Relaxed structures: P-6m2 WN(10-12) on Im-3m W(110)

4 cells of WN(10-12) on 9 of W(110), with [14-5-3] along [1-12]; the film is strained by +1.8% and −4.0% in the plane and +1.4% along its normal. The learned potential PET-MAD placed the film on the substrate, for up to three pairs of terminations. DFT then relaxed up to 6 Å on each side of the interface, with the rest of the substrate held and the rest of the film rigid, and the same atoms of each slab alone.

The interface (40 N and 94 W atoms), relaxed in r2SCAN+rVV10:
134
Lattice="0 7.7376 0 -8.2069 0 0 0 0 38.4" pbc="T T F"
W -7.294 1.292 6.697
W -4.559 1.292 6.697
W -1.823 1.292 6.697
W -8.206 3.872 6.697
W -5.47 3.872 6.697
W -2.735 3.872 6.697
W -6.382 6.451 6.697
W -3.647 6.451 6.697
W -0.911 6.451 6.697
W -8.206 0.001 8.848
W -5.47 0.001 8.848
W -2.734 0.001 8.848
W -6.382 2.58 8.848
W -3.646 2.58 8.848
W -0.911 2.58 8.848
W -7.294 5.16 8.848
W -4.558 5.16 8.848
W -1.823 5.16 8.848
W -7.295 1.29 11.076
W -4.559 1.29 11.076
W -1.824 1.29 11.076
W -5.471 3.869 11.076
W -2.736 3.869 11.076
W 0 3.869 11.076
W -6.383 6.448 11.076
W -3.647 6.448 11.076
W -0.912 6.448 11.076
W -6.378 2.579 13.297
W -3.647 2.576 13.316
W -0.902 2.579 13.313
W -7.289 5.153 13.311
W -4.558 5.162 13.307
W -1.819 5.155 13.311
W -8.203 7.732 13.306
W -5.466 7.729 13.306
W -2.734 7.737 13.314
W -7.271 1.281 15.517
W -4.567 1.288 15.538
W -1.822 1.279 15.54
W -8.19 3.867 15.541
W -5.472 3.867 15.536
W -2.727 3.869 15.539
W -0.903 6.432 15.543
W -6.386 6.439 15.561
W -3.635 6.443 15.565
W -8.193 0.047 17.699
W -3.636 2.547 17.735
W -0.89 2.606 17.732
W -4.589 5.108 17.729
W -6.372 2.553 17.756
W -1.791 5.164 17.829
W -5.443 7.723 17.813
W -2.734 7.731 17.782
W -7.289 5.156 17.877
W -6.442 6.571 19.93
W -7.298 1.419 20.017
W -2.251 2.746 19.957
W -3.237 5.321 20.031
W -1.058 7.186 19.991
W -5.33 3.508 20.066
W -4.388 0.978 20.183
N -3.088 7.225 20.837
N -1.05 1.419 20.884
N -7.363 3.512 20.973
N -5.227 5.413 20.998
W -0.663 4.912 21.178
N -6.968 1.106 22.174
N -4.909 3.146 22.158
N -2.761 4.965 22.177
N -0.79 6.853 22.194
W -2.315 0.651 22.345
N -4.411 0.774 22.34
W -4.286 6.499 22.442
W -0.197 2.5 22.481
W -6.355 4.508 22.512
N -0.175 4.457 23.299
N -2.247 2.515 23.385
N -6.334 6.402 23.397
W -5.715 1.923 23.561
W -3.752 3.925 23.646
W -7.855 0.051 23.662
W -1.777 5.911 23.698
N -7.841 2.002 24.535
N -5.788 3.902 24.529
N -3.776 5.891 24.515
N -1.719 0.09 24.579
W -3.236 1.514 24.959
W -1.192 3.449 24.959
W -7.354 5.378 24.969
W -5.321 7.311 24.988
N -5.283 1.503 25.782
N -3.231 3.437 25.782
N -1.18 5.372 25.782
N -7.335 7.306 25.782
W -0.682 1.005 26.2
W -6.838 2.939 26.2
W -4.786 4.874 26.2
W -2.734 6.808 26.2
N -2.738 1.02 27.036
N -0.686 2.954 27.036
N -6.842 4.889 27.036
N -4.79 6.823 27.036
W -6.356 0.532 27.458
W -4.304 2.466 27.458
W -2.252 4.401 27.458
W -0.2 6.335 27.458
N -0.192 0.536 28.337
N -6.347 2.47 28.337
N -4.296 4.404 28.337
N -2.244 6.339 28.337
W -3.763 0.028 28.671
W -1.711 1.962 28.671
W -7.866 3.897 28.671
W -5.814 5.831 28.671
N -5.815 0.044 29.458
N -3.763 1.978 29.458
N -1.711 3.913 29.458
N -7.866 5.847 29.458
W -7.401 1.507 30.027
W -5.349 3.442 30.027
W -3.298 5.376 30.027
W -1.246 7.31 30.027
N -1.201 1.52 30.658
N -7.356 3.454 30.658
N -5.304 5.389 30.658
N -3.253 7.323 30.658
W -4.794 0.963 31.098
W -2.742 2.898 31.098
W -0.691 4.832 31.098
W -6.846 6.767 31.098
N -6.61 0.805 31.836
N -4.558 2.739 31.836
N -2.507 4.674 31.836
N -0.455 6.608 31.836

The strained slab of P-6m2 WN(10-12) alone (40 N and 40 W atoms), relaxed in r2SCAN+rVV10:
80
Lattice="0 7.7376 0 -8.2069 0 0 0 0 25.6" pbc="T T F"
W -7.168 1.422 6.896
W -5.117 3.357 6.896
W -3.065 5.291 6.896
W -1.013 7.225 6.896
N -1.071 1.536 7.58
N -7.226 3.471 7.58
N -5.175 5.405 7.58
N -3.123 7.34 7.58
W -4.588 0.992 7.958
W -2.537 2.926 7.957
W -0.485 4.861 7.957
W -6.64 6.795 7.958
N -6.58 0.968 8.805
N -4.528 2.903 8.805
N -2.477 4.837 8.805
N -0.425 6.772 8.805
W -2.039 0.489 9.208
W -8.194 2.423 9.208
W -6.142 4.358 9.208
W -4.09 6.292 9.208
N -4.078 0.493 10.106
N -2.026 2.428 10.106
N -8.181 4.362 10.106
N -6.13 6.296 10.106
W -5.616 1.924 10.493
W -3.564 3.859 10.493
W -1.512 5.793 10.493
W -7.668 7.727 10.493
N -1.496 0.009 11.25
N -7.651 1.943 11.25
N -5.599 3.877 11.25
N -3.547 5.812 11.25
W -3.08 1.409 11.775
W -1.029 3.343 11.774
W -7.184 5.277 11.775
W -5.132 7.212 11.774
N -5.183 1.411 12.611
N -3.131 3.346 12.611
N -1.079 5.28 12.611
N -7.234 7.214 12.611
W -0.582 0.913 13.029
W -6.737 2.848 13.029
W -4.685 4.782 13.029
W -2.634 6.717 13.029
N -2.637 0.929 13.865
N -0.586 2.863 13.865
N -6.741 4.797 13.865
N -4.689 6.732 13.865
W -6.255 0.44 14.287
W -4.203 2.375 14.287
W -2.151 4.309 14.287
W -0.1 6.244 14.287
N -0.091 0.444 15.165
N -6.247 2.378 15.165
N -4.195 4.313 15.165
N -2.143 6.247 15.165
W -1.61 1.871 15.5
W -7.766 3.805 15.5
W -5.714 5.739 15.5
W -3.662 7.674 15.5
N -3.662 1.887 16.287
N -1.611 3.821 16.287
N -7.766 5.755 16.287
N -5.714 7.69 16.287
W -7.3 1.416 16.856
W -5.249 3.35 16.856
W -3.197 5.284 16.856
W -1.145 7.219 16.856
N -1.1 1.428 17.487
N -7.255 3.363 17.487
N -5.204 5.297 17.487
N -3.152 7.232 17.487
W -4.694 0.872 17.927
W -2.642 2.806 17.927
W -0.59 4.741 17.927
W -6.745 6.675 17.927
N -6.51 0.713 18.665
N -4.458 2.648 18.665
N -2.406 4.582 18.665
N -0.354 6.516 18.665
